Relaxed structures from a DFT study of Zr on Hf's site next to interstitial O in HfO2 (P21/c); at a 3-fold site of O

They can include metastable forms, forms that only their symmetry keeps from distorting, and reference structures, such as a clean host or a free molecule. Many lattices were held, and may come from another functional. Learned potentials proposed many of the starting structures, and made any amorphous part.

A supercell with the defect (31 Hf, 65 O and 1 Zr atoms), relaxed in r2SCAN:
97
Lattice="1.7293 0 -10.4475 9.3624 0 5.2101 -5.1136 -10.3633 0.0068" pbc="T T T"
O -1.358 -8.542 -9.559
Hf 0.419 -2.369 -9.368
Hf -2.484 -10.135 -8.931
O 4.37 -0.841 -8.698
O -0.764 -6.01 -8.617
O 1.059 -9.021 -7.942
O 1.049 -3.837 -7.943
O 1.545 -6.509 -7.719
O 1.559 -1.331 -7.742
O -1.746 -9.512 -7.05
O 3.352 -4.316 -7.02
Hf 5.073 -5.384 -6.751
Hf 5.089 -0.215 -6.765
Hf -0.028 -5.389 -6.739
Hf 2.194 -7.993 -6.314
Hf 2.184 -2.801 -6.313
Hf 7.305 -2.804 -6.313
O -1.204 -6.898 -6.038
O 3.913 -6.906 -6.036
O 3.91 -1.72 -6.037
O 0.63 -9.114 -5.351
O 5.698 -9.092 -5.318
O 0.62 -3.92 -5.332
O 5.726 -3.917 -5.329
O 1.105 -6.441 -5.112
O 6.213 -6.423 -5.117
O 6.217 -1.256 -5.115
O 1.115 -1.246 -5.128
O -2.139 -8.704 -4.523
O 2.923 -8.629 -4.409
O 2.92 -3.446 -4.403
O 8.047 -3.446 -4.421
Hf -0.457 -7.573 -4.154
Hf 4.643 -7.557 -4.13
Hf -0.465 -2.386 -4.138
Hf 4.642 -2.367 -4.134
Hf 1.765 -10.151 -3.705
Hf -3.381 -10.142 -3.719
Hf 1.75 -4.975 -3.697
Hf 6.869 -4.947 -3.694
O -1.659 -6.101 -3.395
O 3.478 -6.042 -3.426
O 3.446 -0.856 -3.394
O 8.604 -0.866 -3.434
O 0.238 -9.033 -2.744
O 5.295 -9.028 -2.72
O 0.179 -3.875 -2.727
O 5.289 -3.844 -2.719
O 0.669 -6.53 -2.502
O 5.79 -6.509 -2.514
O 0.649 -1.393 -2.542
O 5.786 -1.344 -2.507
O -2.339 -8.982 -2.139
O 2.504 -9.513 -1.793
O 2.472 -4.371 -1.786
O 7.605 -4.309 -1.803
Hf -0.892 -5.405 -1.519
Hf 4.223 -5.408 -1.524
Zr 4.227 -0.239 -1.506
Hf 9.337 -0.224 -1.542
O -2.984 -10.007 -1.286
Hf 1.326 -7.995 -1.095
Hf 6.441 -8.001 -1.115
Hf 1.331 -2.828 -1.1
Hf 6.43 -2.814 -1.084
O 3.142 -1.89 -0.855
O 3.058 -6.929 -0.817
O 8.161 -1.736 -0.823
O -2.115 -6.815 -0.718
O -0.267 -9.092 -0.109
O 4.863 -9.114 -0.109
O 4.879 -3.955 -0.098
O -0.245 -3.927 -0.111
O 5.362 -6.46 0.111
O 0.254 -6.437 0.109
O 0.265 -1.254 0.087
O 5.373 -1.254 0.113
O 2.06 -8.634 0.812
O 7.179 -3.471 0.807
O 2.048 -3.443 0.829
Hf 3.786 -7.556 1.087
Hf -1.324 -7.524 1.112
Hf 3.792 -2.397 1.083
Hf 0.893 -10.142 1.533
Hf 0.884 -4.962 1.524
Hf 6.004 -4.979 1.528
O 2.613 -6.037 1.793
O 7.729 -0.858 1.785
O 4.463 -9.032 2.505
O 4.432 -3.852 2.505
O 4.907 -6.513 2.731
O 4.928 -1.338 2.72
O 1.646 -9.499 3.423
O 6.753 -4.303 3.403
Hf 8.493 -0.22 3.678
Hf 5.53 -7.926 4.204
O 7.301 -1.717 4.402

A supercell with the defect (31 Hf, 65 O and 1 Zr atoms), relaxed in HSE06:
97
Lattice="1.7293 0 -10.4475 9.3624 0 5.2101 -5.1136 -10.3633 0.0068" pbc="T T T"
O -1.337 -8.574 -9.597
Hf 0.413 -2.369 -9.366
Hf -2.481 -10.135 -8.931
O 4.356 -0.862 -8.678
O -0.781 -6.037 -8.594
O 1.07 -9.022 -7.951
O 1.059 -3.84 -7.951
O 1.532 -6.507 -7.711
O 1.548 -1.329 -7.731
O -1.731 -9.488 -7.073
O 3.363 -4.297 -7.037
Hf 5.067 -5.383 -6.752
Hf 5.085 -0.215 -6.765
Hf -0.033 -5.391 -6.738
Hf 2.198 -7.993 -6.315
Hf 2.189 -2.801 -6.311
Hf 7.309 -2.805 -6.314
O -1.219 -6.878 -6.014
O 3.901 -6.886 -6.015
O 3.899 -1.702 -6.018
O 0.641 -9.111 -5.359
O 5.709 -9.089 -5.325
O 0.632 -3.917 -5.339
O 5.737 -3.916 -5.337
O 1.093 -6.443 -5.103
O 6.205 -6.429 -5.111
O 6.207 -1.258 -5.106
O 1.107 -1.243 -5.114
O -2.13 -8.72 -4.539
O 2.936 -8.648 -4.429
O 2.932 -3.461 -4.419
O 8.059 -3.466 -4.44
Hf -0.463 -7.572 -4.153
Hf 4.638 -7.557 -4.13
Hf -0.467 -2.385 -4.135
Hf 4.64 -2.366 -4.134
Hf -3.37 -10.142 -3.712
Hf 1.77 -10.149 -3.706
Hf 1.755 -4.974 -3.696
Hf 6.874 -4.948 -3.694
O -1.67 -6.115 -3.378
O 3.466 -6.062 -3.407
O 3.447 -0.862 -3.381
O 8.593 -0.885 -3.414
O 0.249 -9.037 -2.75
O 5.307 -9.03 -2.727
O 0.191 -3.879 -2.735
O 5.301 -3.846 -2.728
O 0.657 -6.529 -2.493
O 5.778 -6.508 -2.506
O 0.632 -1.396 -2.53
O 5.776 -1.342 -2.496
O -2.327 -8.965 -2.123
O 2.518 -9.494 -1.812
O 2.485 -4.351 -1.805
O 7.617 -4.29 -1.823
Hf -0.898 -5.404 -1.52
Hf 4.22 -5.409 -1.524
Zr 4.23 -0.241 -1.505
Hf 9.334 -0.223 -1.539
O -2.974 -10.008 -1.352
Hf 1.33 -7.996 -1.096
Hf 6.445 -8.002 -1.112
Hf 1.335 -2.831 -1.098
Hf 6.437 -2.815 -1.084
O 3.045 -6.908 -0.798
O 3.131 -1.871 -0.837
O 8.153 -1.718 -0.802
O -2.128 -6.792 -0.702
O -0.253 -9.094 -0.119
O 4.874 -9.11 -0.115
O 4.892 -3.952 -0.107
O -0.235 -3.926 -0.118
O 5.35 -6.459 0.119
O 0.241 -6.439 0.117
O 0.253 -1.255 0.097
O 5.361 -1.254 0.119
O 2.072 -8.652 0.793
O 2.06 -3.464 0.811
O 7.192 -3.488 0.788
Hf 3.781 -7.555 1.086
Hf -1.328 -7.523 1.109
Hf 3.786 -2.396 1.082
Hf 0.897 -10.141 1.532
Hf 0.887 -4.962 1.525
Hf 6.008 -4.977 1.527
O 2.599 -6.056 1.813
O 7.715 -0.876 1.805
O 4.473 -9.03 2.497
O 4.441 -3.854 2.497
O 4.895 -6.508 2.737
O 4.917 -1.335 2.728
O 1.657 -9.48 3.405
O 6.765 -4.283 3.383
Hf 8.486 -0.221 3.679
Hf 5.53 -7.923 4.2
O 7.288 -1.699 4.423

A supercell with the defect (31 Hf, 65 O and 1 Zr atoms), relaxed in PBEsol:
97
Lattice="1.7293 0 -10.4475 9.3624 0 5.2101 -5.1136 -10.3633 0.0068" pbc="T T T"
O -1.34 -8.567 -9.587
Hf 0.419 -2.364 -9.366
Hf -2.487 -10.133 -8.932
O 4.363 -0.848 -8.689
O -0.772 -6.022 -8.612
O 1.059 -9.02 -7.941
O 1.048 -3.836 -7.941
O 1.544 -6.509 -7.721
O 1.558 -1.331 -7.74
O -1.739 -9.503 -7.058
O 3.355 -4.313 -7.022
Hf 5.074 -5.388 -6.751
Hf 5.091 -0.22 -6.764
Hf -0.027 -5.395 -6.739
Hf 2.192 -7.997 -6.315
Hf 2.182 -2.804 -6.311
Hf 7.303 -2.809 -6.314
O -1.21 -6.894 -6.032
O 3.911 -6.905 -6.033
O 3.906 -1.717 -6.032
O 0.631 -9.115 -5.349
O 5.699 -9.094 -5.316
O 0.621 -3.92 -5.33
O 5.727 -3.919 -5.327
O 1.105 -6.441 -5.114
O 6.215 -6.425 -5.119
O 6.217 -1.256 -5.115
O 1.116 -1.243 -5.122
O -2.135 -8.707 -4.525
O 2.926 -8.63 -4.412
O 2.923 -3.446 -4.405
O 8.051 -3.45 -4.424
Hf -0.455 -7.568 -4.154
Hf 4.644 -7.553 -4.129
Hf -0.463 -2.381 -4.138
Hf 4.645 -2.361 -4.132
Hf -3.377 -10.138 -3.703
Hf 1.763 -10.146 -3.705
Hf 1.748 -4.969 -3.698
Hf 6.867 -4.944 -3.694
O -1.662 -6.102 -3.393
O 3.475 -6.042 -3.424
O 3.451 -0.853 -3.391
O 8.601 -0.868 -3.429
O 0.237 -9.033 -2.74
O 5.297 -9.029 -2.718
O 0.18 -3.875 -2.726
O 5.291 -3.842 -2.718
O 0.668 -6.531 -2.504
O 5.789 -6.511 -2.516
O 0.641 -1.398 -2.539
O 5.784 -1.342 -2.505
O -2.323 -8.969 -2.126
O 2.508 -9.511 -1.795
O 2.477 -4.368 -1.789
O 7.609 -4.307 -1.807
Hf -0.891 -5.409 -1.52
Hf 4.226 -5.413 -1.524
Zr 4.23 -0.242 -1.504
Hf 9.341 -0.227 -1.538
O -2.987 -10.025 -1.34
Hf 1.324 -8 -1.096
Hf 6.438 -8.006 -1.112
Hf 1.329 -2.834 -1.099
Hf 6.428 -2.818 -1.085
O 3.137 -1.883 -0.85
O 3.054 -6.926 -0.816
O 8.16 -1.735 -0.821
O -2.121 -6.806 -0.716
O -0.264 -9.096 -0.108
O 4.864 -9.113 -0.104
O 4.879 -3.954 -0.098
O -0.245 -3.928 -0.109
O 5.361 -6.457 0.109
O 0.253 -6.437 0.107
O 0.263 -1.254 0.087
O 5.371 -1.252 0.11
O 2.062 -8.634 0.81
O 7.181 -3.471 0.804
O 2.052 -3.445 0.826
Hf 3.788 -7.55 1.087
Hf -1.32 -7.52 1.108
Hf 3.793 -2.391 1.084
Hf 0.89 -10.137 1.531
Hf 0.881 -4.957 1.524
Hf 6.001 -4.973 1.527
O 2.609 -6.037 1.796
O 7.725 -0.858 1.787
O 4.462 -9.024 2.51
O 4.432 -3.85 2.507
O 4.906 -6.51 2.727
O 4.928 -1.337 2.718
O 1.648 -9.497 3.421
O 6.757 -4.298 3.399
Hf 8.491 -0.225 3.679
Hf 5.524 -7.93 4.2
O 7.297 -1.715 4.406

A supercell with the defect (31 Hf, 65 O and 1 Zr atoms), relaxed in RPBE:
97
Lattice="1.7293 0 -10.4475 9.3624 0 5.2101 -5.1136 -10.3633 0.0068" pbc="T T T"
O -1.412 -8.465 -9.467
Hf 0.423 -2.37 -9.373
Hf -2.485 -10.134 -8.929
O -0.726 -5.95 -8.662
O 4.396 -0.8 -8.735
O 1.043 -9.02 -7.93
O 1.037 -3.831 -7.935
O 1.574 -1.336 -7.759
O 1.563 -6.515 -7.73
O -1.78 -9.565 -7.001
O 3.329 -4.357 -6.989
Hf 5.078 -5.384 -6.752
Hf 5.093 -0.218 -6.766
Hf -0.024 -5.387 -6.743
Hf 2.193 -7.994 -6.312
Hf 2.182 -2.805 -6.318
Hf 7.302 -2.805 -6.312
O -1.173 -6.942 -6.085
O 3.938 -6.944 -6.073
O 3.933 -1.761 -6.073
O 0.614 -9.12 -5.34
O 5.679 -9.098 -5.308
O 0.604 -3.926 -5.323
O 5.711 -3.921 -5.319
O 1.124 -1.251 -5.154
O 1.122 -6.436 -5.122
O 6.222 -6.411 -5.125
O 6.229 -1.252 -5.127
O -2.162 -8.666 -4.486
O 2.896 -8.59 -4.372
O 2.896 -3.417 -4.374
O 8.02 -3.401 -4.383
Hf -0.449 -7.572 -4.156
Hf 4.645 -7.555 -4.129
Hf -0.464 -2.387 -4.143
Hf 4.642 -2.368 -4.134
Hf -3.394 -10.145 -3.751
Hf 1.757 -10.151 -3.705
Hf 1.746 -4.973 -3.695
Hf 6.866 -4.944 -3.692
O 3.5 -6.003 -3.46
O 8.627 -0.827 -3.476
O -1.633 -6.063 -3.433
O 3.455 -0.838 -3.422
O 0.216 -9.033 -2.732
O 5.277 -9.024 -2.712
O 0.163 -3.862 -2.716
O 5.272 -3.838 -2.708
O 0.685 -1.381 -2.556
O 0.683 -6.536 -2.513
O 5.804 -6.511 -2.523
O 5.798 -1.344 -2.517
O -2.361 -9.043 -2.134
O 2.475 -9.552 -1.758
O 7.576 -4.351 -1.761
O 2.444 -4.41 -1.748
Hf 9.336 -0.227 -1.554
Hf -0.887 -5.406 -1.518
Hf 4.224 -5.409 -1.523
Zr 4.226 -0.239 -1.511
O -2.969 -9.991 -1.141
Hf 1.319 -7.998 -1.091
Hf 6.441 -7.998 -1.122
Hf 1.335 -2.819 -1.103
Hf 6.42 -2.813 -1.084
O 3.082 -6.968 -0.851
O 3.176 -1.927 -0.899
O 8.18 -1.776 -0.864
O -2.09 -6.864 -0.748
O -0.283 -9.097 -0.098
O 4.845 -9.119 -0.109
O 4.864 -3.964 -0.085
O -0.256 -3.931 -0.104
O 5.38 -6.46 0.102
O 0.269 -6.433 0.098
O 0.277 -1.252 0.077
O 5.389 -1.247 0.101
O 2.038 -8.598 0.85
O 7.152 -3.432 0.847
O 2.026 -3.398 0.861
Hf 3.791 -7.557 1.088
Hf -1.325 -7.527 1.12
Hf 3.797 -2.394 1.08
Hf 0.889 -10.143 1.532
Hf 0.884 -4.962 1.52
Hf 6 -4.981 1.531
O 7.759 -0.819 1.746
O 2.642 -5.998 1.752
O 4.46 -9.036 2.515
O 4.417 -3.846 2.515
O 4.923 -6.525 2.723
O 4.945 -1.343 2.707
O 6.727 -4.347 3.444
O 1.625 -9.537 3.458
Hf 8.502 -0.218 3.676
Hf 5.529 -7.93 4.216
O 7.327 -1.757 4.359
